Relaxed structures from a DFT study of Sn at the coincidence interface of Cu(111) with Ta-terminated trigonal Ta2N(0001)

They can include metastable forms and reference structures, such as a clean host or a free molecule. Learned potentials proposed many of the starting structures, and made any amorphous part.

A periodic cell (Cu90N18SnTa36), relaxed in r2SCAN with the first 31 atoms held:
145
Lattice="8.849 2.1896 0 -6.3207 6.5687 0 0 0 24.4581" pbc="T T T"
N 0.414 4.614 19.546
N 3.371 5.349 19.546
N 1.256 7.543 19.546
N -0.437 1.718 19.59
N 2.528 2.434 19.555
N 5.494 3.158 19.59
N -2.545 3.871 19.59
N -4.647 6.081 19.555
N -1.689 6.802 19.555
Ta 1.271 1.219 20.847
Ta 4.208 1.929 20.847
Ta -2.966 5.6 20.847
Ta 7.206 2.64 20.903
Ta -0.844 3.46 20.903
Ta 2.095 4.14 20.853
Ta 4.999 4.837 20.903
Ta 0.005 6.324 20.853
Ta 2.941 7.042 20.853
Cu 0.53 4.938 23.033
Cu 3.032 5.288 23.033
Cu -3.376 7.295 23.031
Cu 1.479 7.28 23.033
Cu 0.284 0.52 23.115
Cu 1.645 2.766 23.072
Cu 4.096 3.133 23.115
Cu -1.868 5.094 23.115
Cu -4.493 5.151 23.072
Cu -0.961 7.4 23.072
Cu -0.794 2.678 23.284
Cu 6.504 2.988 23.284
Cu 5.651 5.271 23.284
Cu 2.955 2.174 0.708
Cu -0.807 4.321 0.749
Cu 1.735 4.359 0.671
Cu 4.23 4.434 0.749
Cu 0.375 6.519 0.672
Cu -4.644 6.575 0.714
Cu -2.126 6.552 0.708
Cu 2.926 6.616 0.676
Cu 0.463 2.133 0.799
Cu 5.404 2.165 0.795
Cu 7.937 2.169 0.751
Cu -3.359 4.437 0.798
Cu 6.737 4.37 0.872
Cu -0.835 1.436 2.831
Cu 1.692 1.444 2.814
Cu 4.193 1.428 2.806
Cu -2.115 3.648 2.826
Cu 0.43 3.645 2.796
Cu 2.944 3.635 2.773
Cu 5.456 3.623 2.821
Cu -3.387 5.839 2.812
Cu -0.853 5.82 2.777
Cu 1.675 5.826 2.757
Cu 4.191 5.837 2.796
Cu 0.41 7.994 2.795
Cu 2.939 8.016 2.789
Cu 1.669 2.913 4.85
Cu 4.197 2.898 4.841
Cu 6.74 2.892 4.849
Cu -2.113 5.08 4.849
Cu 5.464 5.076 4.843
Cu -0.845 7.271 4.847
Cu 0.41 0.703 4.867
Cu -0.848 2.906 4.852
Cu -4.652 5.076 4.861
Cu 0.411 5.1 4.867
Cu 2.927 5.09 4.854
Cu -3.386 7.272 4.855
Cu 1.675 7.271 4.871
Cu 0.401 2.174 6.901
Cu 2.935 2.179 6.86
Cu 5.48 2.166 6.874
Cu 7.973 2.164 6.942
Cu -3.379 4.308 6.885
Cu -0.841 4.334 6.935
Cu 1.667 4.369 6.948
Cu 4.203 4.367 6.898
Cu 6.748 4.352 6.891
Cu -4.668 6.532 6.893
Cu -2.109 6.501 6.86
Cu 0.404 6.542 6.975
Cu 2.93 6.543 6.965
Cu 4.212 1.353 8.795
Cu -3.422 5.738 8.841
Cu 1.677 1.464 8.87
Cu 2.994 3.656 8.94
Cu 5.523 3.65 8.899
Cu -0.846 1.463 8.996
Cu -2.119 3.589 8.996
Cu -0.873 5.712 9.01
Cu 4.2 5.85 9.04
Cu 2.862 8.063 9.009
Cu 0.457 3.591 9.051
Cu 1.671 5.813 9.086
Cu 0.362 7.981 9.062
Cu -3.404 7.147 10.723
Sn 4.515 2.599 11.029
Cu 0.562 1.037 11.084
Cu 1.984 2.953 11.092
Cu -2.459 4.954 11.082
Cu -4.903 5.294 11.093
Cu 7.03 2.928 11.184
Cu -0.892 3.012 11.166
Cu 0.521 4.916 11.199
Cu 5.424 5.015 11.153
Cu 3.014 5.202 11.202
Cu -0.923 6.802 11.178
Cu 1.529 7.266 11.191
Ta 2.93 0.745 13.25
Ta 2.507 8.722 13.35
Ta 5.926 1.486 13.395
Ta -2.116 2.203 13.409
Ta 0.798 2.938 13.37
Ta 3.735 3.695 13.421
Ta -1.239 5.119 13.358
Ta 1.674 5.843 13.399
Ta 4.633 6.54 13.355
N -4.623 6.096 14.63
N -1.715 6.826 14.639
N -0.422 1.686 14.658
N 2.511 2.41 14.656
N 5.453 3.173 14.679
N -2.534 3.918 14.666
N 0.413 4.628 14.69
N 3.36 5.389 14.703
N 1.265 7.545 14.695
Ta 1.256 1.219 15.927
Ta 4.202 1.948 15.937
Ta -0.855 3.41 15.939
Ta 2.096 4.137 15.947
Ta -2.956 5.609 15.926
Ta -0.012 6.334 15.946
Ta 7.154 2.686 15.951
Ta 5.051 4.875 15.952
Ta 2.946 7.068 15.955
Ta -0.006 0.005 18.296
Ta 5.891 1.46 18.292
Ta 0.835 2.913 18.288
Ta 3.792 3.642 18.293
Ta 6.736 4.375 18.314
Ta -1.275 5.1 18.291
Ta 1.679 5.836 18.284
Ta 4.635 6.564 18.294
Ta -3.377 7.294 18.286

A periodic cell (Cu90N18SnTa36), relaxed in r2SCAN with the first 31 atoms held:
145
Lattice="8.849 2.1896 0 -6.3207 6.5687 0 0 0 24.4581" pbc="T T T"
N 0.414 4.614 19.546
N 3.371 5.349 19.546
N 1.256 7.543 19.546
N -0.437 1.718 19.59
N 2.528 2.434 19.555
N 5.494 3.158 19.59
N -2.545 3.871 19.59
N -4.647 6.081 19.555
N -1.689 6.802 19.555
Ta 1.271 1.219 20.847
Ta 4.208 1.929 20.847
Ta -2.966 5.6 20.847
Ta 7.206 2.64 20.903
Ta -0.844 3.46 20.903
Ta 2.095 4.14 20.853
Ta 4.999 4.837 20.903
Ta 0.005 6.324 20.853
Ta 2.941 7.042 20.853
Cu 0.53 4.938 23.033
Cu 3.032 5.288 23.033
Cu -3.376 7.295 23.031
Cu 1.479 7.28 23.033
Cu 0.284 0.52 23.115
Cu 1.645 2.766 23.072
Cu 4.096 3.133 23.115
Cu -1.868 5.094 23.115
Cu -4.493 5.151 23.072
Cu -0.961 7.4 23.072
Cu -0.794 2.678 23.284
Cu 6.504 2.988 23.284
Cu 5.651 5.271 23.284
Cu 2.958 2.183 0.706
Cu 7.937 2.177 0.748
Cu -0.807 4.329 0.748
Cu 1.735 4.367 0.674
Cu 4.229 4.439 0.748
Cu 0.377 6.526 0.673
Cu -4.643 6.583 0.706
Cu -2.125 6.558 0.705
Cu 2.926 6.622 0.674
Cu 0.465 2.142 0.794
Cu 5.407 2.17 0.794
Cu -3.361 4.443 0.793
Cu 6.736 4.378 0.867
Cu 4.198 1.442 2.799
Cu -0.834 1.456 2.82
Cu 1.697 1.458 2.8
Cu 2.946 3.649 2.777
Cu 5.461 3.634 2.819
Cu -2.121 3.662 2.819
Cu 0.43 3.659 2.794
Cu -0.85 5.832 2.778
Cu 1.679 5.836 2.764
Cu 4.189 5.845 2.793
Cu -3.387 5.853 2.8
Cu 0.417 8.007 2.794
Cu 2.939 8.029 2.777
Cu 0.412 0.726 4.837
Cu -0.863 2.934 4.843
Cu 1.67 2.932 4.84
Cu 4.205 2.916 4.838
Cu 6.755 2.915 4.843
Cu -4.655 5.09 4.838
Cu -2.116 5.104 4.839
Cu 5.458 5.085 4.843
Cu -3.38 7.294 4.836
Cu -0.834 7.292 4.839
Cu 0.415 5.114 4.876
Cu 2.932 5.101 4.874
Cu 1.684 7.288 4.873
Cu 2.944 2.207 6.843
Cu -2.099 6.546 6.843
Cu -4.667 6.554 6.841
Cu 0.368 2.213 6.853
Cu 5.514 2.206 6.854
Cu 7.997 2.188 6.936
Cu -3.385 4.323 6.854
Cu -0.857 4.37 6.937
Cu 4.207 4.371 6.936
Cu 6.731 4.373 6.905
Cu 1.672 4.375 6.975
Cu 0.415 6.565 6.975
Cu 2.939 6.558 6.973
Cu 1.599 1.531 8.765
Cu 4.311 1.476 8.767
Cu -3.416 5.731 8.769
Cu -0.879 1.484 8.991
Cu -2.133 3.606 8.991
Cu 5.507 3.649 8.991
Cu 3.019 3.663 9.01
Cu -0.875 5.753 9.011
Cu 2.879 8.081 9.008
Cu 0.43 3.632 9.059
Cu 1.675 5.832 9.089
Cu 4.201 5.855 9.056
Cu 0.393 8.01 9.057
Sn 2.939 0.733 10.677
Cu 0.429 1.089 11.099
Cu 4.503 2.727 11.098
Cu 1.974 3.072 11.13
Cu -2.437 4.946 11.097
Cu -4.925 5.296 11.126
Cu -0.873 6.966 11.128
Cu 6.869 2.917 11.16
Cu -0.92 3.041 11.161
Cu 0.459 4.992 11.199
Cu 5.394 4.992 11.158
Cu 3.016 5.215 11.198
Cu 1.549 7.316 11.199
Ta 2.936 0.732 13.335
Ta 5.923 1.489 13.387
Ta 0.788 2.938 13.384
Ta 3.745 3.683 13.37
Ta 6.73 4.38 13.384
Ta -1.232 5.124 13.37
Ta 1.674 5.839 13.399
Ta 4.63 6.525 13.383
Ta 2.506 8.713 13.373
N -0.433 1.686 14.664
N 2.511 2.426 14.66
N 5.451 3.175 14.664
N -2.523 3.903 14.664
N 0.417 4.627 14.696
N 3.356 5.358 14.696
N -4.635 6.082 14.66
N -1.7 6.824 14.66
N 1.254 7.537 14.696
Ta 1.253 1.218 15.934
Ta 4.203 1.951 15.934
Ta 7.151 2.682 15.945
Ta -0.855 3.407 15.944
Ta 5.051 4.869 15.945
Ta -2.956 5.601 15.933
Ta 2.099 4.135 15.953
Ta -0.012 6.33 15.954
Ta 2.943 7.061 15.954
Ta 5.891 1.46 18.292
Ta 8.843 2.191 18.294
Ta 0.834 2.91 18.29
Ta 3.792 3.641 18.294
Ta 6.736 4.374 18.314
Ta -1.276 5.099 18.293
Ta 1.678 5.834 18.288
Ta 4.635 6.562 18.291
Ta -3.377 7.293 18.285

A slab (Cu91N18SnTa36), relaxed in r2SCAN with the first 31 atoms held:
146
Lattice="8.849 2.1896 0 -6.3207 6.5687 0 0 0 35.14" pbc="T T F"
N -0.431 1.711 12.709
N 2.533 2.427 12.674
N 5.499 3.151 12.709
N -2.539 3.864 12.709
N 0.419 4.607 12.664
N 3.376 5.342 12.664
N -4.642 6.074 12.674
N -1.684 6.795 12.674
N 1.262 7.536 12.664
Ta 1.276 1.212 13.966
Ta 4.213 1.922 13.966
Ta 7.211 2.633 14.022
Ta -0.839 3.453 14.022
Ta 2.1 4.133 13.972
Ta 5.005 4.83 14.022
Ta -2.961 5.592 13.966
Ta 0.01 6.317 13.972
Ta 2.946 7.035 13.972
Cu 0.289 0.513 16.234
Cu 1.651 2.758 16.191
Cu 4.101 3.126 16.234
Cu 0.535 4.931 16.152
Cu -4.488 5.143 16.191
Cu -1.862 5.087 16.234
Cu 3.038 5.28 16.152
Cu -3.371 7.288 16.15
Cu 1.484 7.273 16.152
Cu -0.956 7.393 16.191
Cu -0.789 2.671 16.403
Cu 6.509 2.981 16.403
Cu 5.657 5.264 16.403
Sn 2.223 7.251 4.202
Ta 0.017 0.047 6.498
Ta 0.84 2.911 6.518
Ta 3.807 3.63 6.507
Ta 6.741 4.371 6.49
Ta -1.266 5.099 6.493
Ta 1.672 5.775 6.505
Ta 4.646 6.556 6.479
Ta -3.354 7.292 6.507
Ta -0.407 8.017 6.476
N -0.446 1.73 7.802
N 2.536 2.421 7.785
N 5.484 3.147 7.776
N -2.518 3.878 7.777
N 0.382 4.591 7.803
N 3.389 5.349 7.769
N -4.627 6.06 7.767
N -1.678 6.807 7.776
N 1.27 7.533 7.768
Ta 1.26 1.204 9.033
Ta 2.107 4.132 9.035
Ta 5.053 4.858 9.042
Ta -2.954 5.587 9.038
Ta 2.948 7.047 9.034
Ta 4.215 1.937 9.05
Ta 7.156 2.669 9.051
Ta -0.851 3.398 9.072
Ta -0.007 6.316 9.05
Ta 0.841 2.904 11.397
Ta 3.796 3.635 11.399
Ta 6.741 4.365 11.427
Ta -1.27 5.098 11.407
Ta 1.688 5.827 11.386
Ta 4.641 6.555 11.39
Ta -3.372 7.287 11.39
Ta -0.422 8.022 11.402
Ta 2.532 8.752 11.395
Cu 2.962 2.171 18.297
Cu 7.943 2.167 18.339
Cu -0.801 4.317 18.34
Cu 1.741 4.352 18.255
Cu 4.237 4.428 18.339
Cu 0.381 6.517 18.255
Cu -4.634 6.57 18.297
Cu -2.119 6.551 18.297
Cu 2.936 6.612 18.256
Cu 0.467 2.125 18.389
Cu 5.411 2.166 18.389
Cu -3.347 4.431 18.39
Cu 6.743 4.367 18.468
Cu 1.685 5.822 20.331
Cu -0.831 1.435 20.439
Cu 1.703 1.438 20.412
Cu 4.199 1.431 20.411
Cu -2.105 3.65 20.44
Cu 0.439 3.634 20.392
Cu 2.953 3.631 20.372
Cu 5.464 3.629 20.439
Cu -3.375 5.842 20.413
Cu -0.847 5.821 20.372
Cu 4.204 5.839 20.392
Cu 0.413 7.997 20.391
Cu 2.949 8.017 20.372
Cu 0.421 5.092 22.439
Cu 2.941 5.086 22.438
Cu 1.686 7.271 22.437
Cu 0.425 0.701 22.472
Cu -0.841 2.9 22.476
Cu 1.684 2.898 22.46
Cu 4.203 2.894 22.472
Cu 6.74 2.891 22.475
Cu -4.639 5.088 22.46
Cu -2.108 5.097 22.473
Cu 5.471 5.089 22.476
Cu -3.374 7.277 22.484
Cu -0.846 7.275 22.46
Cu 0.417 2.166 24.53
Cu 2.941 2.17 24.536
Cu 5.47 2.169 24.531
Cu 8.002 2.162 24.524
Cu -3.375 4.359 24.531
Cu -0.845 4.361 24.523
Cu 1.678 4.359 24.514
Cu 4.203 4.359 24.524
Cu 6.737 4.357 24.532
Cu -4.639 6.544 24.536
Cu 0.418 6.548 24.514
Cu 2.944 6.545 24.515
Cu -2.11 6.55 24.536
Cu -0.851 1.428 26.583
Cu 1.677 1.43 26.59
Cu 4.205 1.432 26.59
Cu -2.112 3.622 26.584
Cu 0.414 3.621 26.581
Cu 2.938 3.622 26.584
Cu 5.467 3.623 26.584
Cu -3.377 5.81 26.591
Cu -0.848 5.812 26.583
Cu 1.677 5.811 26.576
Cu 4.204 5.811 26.582
Cu 0.414 7.999 26.581
Cu 2.942 7.997 26.584
Cu 0.412 0.697 28.627
Cu -0.851 2.888 28.624
Cu 1.676 2.888 28.626
Cu 4.205 2.89 28.627
Cu 6.733 2.889 28.623
Cu -4.643 5.077 28.627
Cu -2.113 5.078 28.627
Cu 0.415 5.078 28.623
Cu 2.941 5.078 28.624
Cu 5.47 5.079 28.625
Cu -3.379 7.267 28.632
Cu -0.849 7.268 28.626
Cu 1.678 7.267 28.623

A slab (Cu90N18SnTa36), relaxed in r2SCAN with the first 31 atoms held:
145
Lattice="8.849 2.1896 0 -6.3207 6.5687 0 0 0 35.14" pbc="T T F"
N -0.431 1.711 12.709
N 2.533 2.427 12.674
N 5.499 3.151 12.709
N -2.539 3.864 12.709
N 0.419 4.607 12.664
N 3.376 5.342 12.664
N -4.642 6.074 12.674
N -1.684 6.795 12.674
N 1.262 7.536 12.664
Ta 1.276 1.212 13.966
Ta 4.213 1.922 13.966
Ta 7.211 2.633 14.022
Ta -0.839 3.453 14.022
Ta 2.1 4.133 13.972
Ta 5.005 4.83 14.022
Ta -2.961 5.592 13.966
Ta 0.01 6.317 13.972
Ta 2.946 7.035 13.972
Cu 0.289 0.513 16.234
Cu 1.651 2.758 16.191
Cu 4.101 3.126 16.234
Cu 0.535 4.931 16.152
Cu -4.488 5.143 16.191
Cu -1.862 5.087 16.234
Cu 3.038 5.28 16.152
Cu -3.371 7.288 16.15
Cu 1.484 7.273 16.152
Cu -0.956 7.393 16.191
Cu -0.789 2.671 16.403
Cu 6.509 2.981 16.403
Cu 5.657 5.264 16.403
Ta 0.84 2.911 6.502
Ta 3.793 3.641 6.502
Ta 6.741 4.37 6.498
Ta -1.265 5.099 6.502
Ta 1.684 5.83 6.508
Ta 4.635 6.559 6.503
Ta -3.372 7.29 6.502
Ta -0.422 8.021 6.503
Ta 2.526 8.751 6.502
N -0.424 1.693 7.778
N 2.528 2.422 7.778
N 5.479 3.155 7.779
N -2.528 3.88 7.779
N 0.419 4.61 7.78
N 3.374 5.341 7.78
N -4.636 6.072 7.778
N -1.687 6.802 7.778
N 1.263 7.534 7.779
Ta 1.264 1.206 9.038
Ta 4.214 1.935 9.039
Ta 7.162 2.666 9.042
Ta -0.843 3.395 9.042
Ta 2.108 4.125 9.041
Ta 5.057 4.856 9.043
Ta -2.95 5.585 9.039
Ta -0.001 6.314 9.042
Ta 2.949 7.046 9.041
Ta 0.838 2.905 11.396
Ta 3.796 3.634 11.397
Ta 6.742 4.368 11.416
Ta -1.27 5.096 11.397
Ta 1.685 5.827 11.387
Ta 4.64 6.555 11.396
Ta -3.371 7.287 11.389
Ta -0.422 8.022 11.396
Ta 2.53 8.752 11.396
Cu 2.959 2.171 18.295
Cu 7.941 2.167 18.336
Cu -0.802 4.317 18.338
Cu 1.739 4.353 18.255
Cu 4.235 4.428 18.337
Cu 0.379 6.517 18.255
Cu -4.636 6.57 18.296
Cu -2.12 6.551 18.296
Cu 2.933 6.612 18.255
Cu 0.463 2.125 18.39
Cu 5.409 2.167 18.388
Cu -3.348 4.431 18.391
Cu 6.741 4.367 18.465
Cu 1.682 5.823 20.333
Cu -0.836 1.434 20.439
Cu 1.7 1.438 20.409
Cu 4.198 1.432 20.408
Cu -2.105 3.648 20.439
Cu 0.436 3.635 20.39
Cu 2.952 3.632 20.37
Cu 5.462 3.631 20.439
Cu -3.378 5.841 20.41
Cu -0.849 5.82 20.37
Cu 4.201 5.838 20.39
Cu 0.411 7.997 20.388
Cu 2.945 8.018 20.37
Cu 0.416 5.091 22.437
Cu 2.938 5.085 22.436
Cu 1.683 7.271 22.438
Cu 0.422 0.702 22.468
Cu -0.842 2.898 22.477
Cu 1.682 2.898 22.455
Cu 4.201 2.894 22.469
Cu 6.734 2.889 22.477
Cu -4.644 5.088 22.456
Cu -2.112 5.094 22.469
Cu 5.469 5.091 22.477
Cu -3.377 7.276 22.478
Cu -0.85 7.273 22.456
Cu 0.419 2.163 24.532
Cu 2.939 2.166 24.53
Cu 5.463 2.161 24.531
Cu 7.999 2.16 24.522
Cu -3.382 4.361 24.533
Cu -0.85 4.359 24.521
Cu 1.675 4.356 24.512
Cu 4.199 4.356 24.522
Cu 6.733 4.354 24.532
Cu -4.644 6.542 24.531
Cu -2.116 6.546 24.53
Cu 0.413 6.545 24.512
Cu 2.94 6.543 24.512
Cu -0.849 1.427 26.575
Cu 1.684 1.421 26.601
Cu 4.187 1.425 26.601
Cu -2.12 3.627 26.574
Cu 0.408 3.618 26.577
Cu 2.93 3.616 26.578
Cu 5.458 3.617 26.575
Cu -3.382 5.825 26.602
Cu -0.856 5.817 26.577
Cu 1.673 5.81 26.568
Cu 4.201 5.811 26.578
Cu 0.406 8.001 26.578
Cu 2.943 7.997 26.579
Cu 0.364 0.692 28.634
Cu -0.863 2.885 28.609
Cu 1.649 2.919 28.635
Cu 4.214 2.926 28.634
Cu 6.727 2.893 28.608
Cu -4.669 5.041 28.634
Cu -2.095 5.043 28.634
Cu 0.415 5.075 28.609
Cu 2.931 5.082 28.61
Cu 5.468 5.075 28.609
Cu -0.818 7.268 28.634
Cu 1.666 7.26 28.609
Sn -3.387 7.264 29.259

A slab (Cu90N18SnTa36), relaxed in r2SCAN with the first 31 atoms held:
145
Lattice="8.849 2.1896 0 -6.3207 6.5687 0 0 0 35.14" pbc="T T F"
N -0.431 1.711 12.709
N 2.533 2.427 12.674
N 5.499 3.151 12.709
N -2.539 3.864 12.709
N 0.419 4.607 12.664
N 3.376 5.342 12.664
N -4.642 6.074 12.674
N -1.684 6.795 12.674
N 1.262 7.536 12.664
Ta 1.276 1.212 13.966
Ta 4.213 1.922 13.966
Ta 7.211 2.633 14.022
Ta -0.839 3.453 14.022
Ta 2.1 4.133 13.972
Ta 5.005 4.83 14.022
Ta -2.961 5.592 13.966
Ta 0.01 6.317 13.972
Ta 2.946 7.035 13.972
Cu 0.289 0.513 16.234
Cu 1.651 2.758 16.191
Cu 4.101 3.126 16.234
Cu 0.535 4.931 16.152
Cu -4.488 5.143 16.191
Cu -1.862 5.087 16.234
Cu 3.038 5.28 16.152
Cu -3.371 7.288 16.15
Cu 1.484 7.273 16.152
Cu -0.956 7.393 16.191
Cu -0.789 2.671 16.403
Cu 6.509 2.981 16.403
Cu 5.657 5.264 16.403
Ta 0.841 2.912 6.503
Ta 3.793 3.642 6.503
Ta 6.741 4.371 6.499
Ta -1.265 5.099 6.503
Ta 1.685 5.831 6.508
Ta 4.635 6.56 6.503
Ta -3.372 7.291 6.502
Ta -0.421 8.022 6.503
Ta 2.526 8.751 6.503
N -0.424 1.694 7.779
N 2.528 2.423 7.778
N 5.48 3.155 7.779
N -2.528 3.881 7.779
N 0.419 4.61 7.78
N 3.374 5.342 7.78
N -4.635 6.073 7.779
N -1.686 6.803 7.779
N 1.263 7.535 7.78
Ta 1.264 1.207 9.039
Ta 4.214 1.936 9.039
Ta 7.163 2.666 9.043
Ta -0.842 3.395 9.043
Ta 2.108 4.126 9.042
Ta 5.057 4.856 9.043
Ta -2.95 5.585 9.039
Ta 0 6.314 9.041
Ta 2.949 7.046 9.042
Ta 0.838 2.905 11.396
Ta 3.797 3.634 11.398
Ta 6.742 4.368 11.417
Ta -1.27 5.096 11.397
Ta 1.685 5.827 11.388
Ta 4.64 6.555 11.396
Ta -3.371 7.287 11.389
Ta -0.422 8.022 11.396
Ta 2.53 8.753 11.397
Cu 2.961 2.175 18.294
Cu 7.943 2.172 18.34
Cu -0.802 4.322 18.341
Cu 1.74 4.355 18.254
Cu 4.237 4.431 18.34
Cu 0.38 6.524 18.254
Cu -4.634 6.574 18.294
Cu -2.119 6.556 18.295
Cu 2.937 6.616 18.254
Cu 0.465 2.129 18.39
Cu 5.411 2.172 18.39
Cu -3.346 4.435 18.39
Cu 6.742 4.372 18.473
Cu 1.686 5.832 20.324
Cu -0.83 1.443 20.449
Cu 1.703 1.442 20.409
Cu 4.198 1.445 20.408
Cu 0.437 3.641 20.392
Cu 2.951 3.638 20.369
Cu 5.464 3.639 20.448
Cu -2.102 3.659 20.449
Cu -0.845 5.834 20.37
Cu 4.209 5.846 20.391
Cu -3.369 5.851 20.409
Cu 0.414 8.01 20.391
Cu 2.954 8.025 20.37
Cu 0.421 5.102 22.428
Cu 2.946 5.094 22.427
Cu 1.69 7.284 22.427
Cu 0.428 0.702 22.479
Cu -0.838 2.906 22.492
Cu 1.681 2.893 22.452
Cu 4.199 2.909 22.479
Cu 6.74 2.903 22.492
Cu -4.62 5.099 22.451
Cu -2.097 5.11 22.48
Cu 5.478 5.1 22.492
Cu -3.371 7.286 22.482
Cu -0.853 7.298 22.452
Cu 0.418 2.158 24.549
Cu 2.945 2.171 24.542
Cu 5.461 2.192 24.549
Cu 8.003 2.177 24.542
Cu 1.684 4.328 24.469
Cu -3.352 4.375 24.549
Cu -0.841 4.367 24.541
Cu 4.215 4.372 24.541
Cu -4.625 6.557 24.544
Cu -2.113 6.566 24.543
Cu 0.387 6.581 24.47
Cu 2.986 6.575 24.47
Cu 6.743 4.368 24.566
Cu -0.851 1.446 26.629
Cu 1.689 1.449 26.62
Cu 4.21 1.442 26.62
Cu -2.103 3.633 26.63
Cu 0.386 3.577 26.623
Cu 2.982 3.578 26.62
Cu 5.477 3.645 26.629
Cu -3.377 5.831 26.621
Cu -0.915 5.826 26.621
Cu 4.282 5.829 26.625
Cu 0.384 8.077 26.623
Cu 2.981 8.078 26.623
Sn 1.683 5.828 26.654
Cu 0.422 0.739 28.685
Cu -0.853 2.905 28.693
Cu 1.69 2.912 28.688
Cu 4.228 2.895 28.682
Cu 6.742 2.915 28.692
Cu -4.644 5.1 28.689
Cu -2.127 5.089 28.684
Cu 5.482 5.091 28.693
Cu -3.373 7.287 28.662
Cu -0.843 7.278 28.688
Cu 0.378 5.073 28.812
Cu 2.99 5.072 28.811
Cu 1.685 7.335 28.812
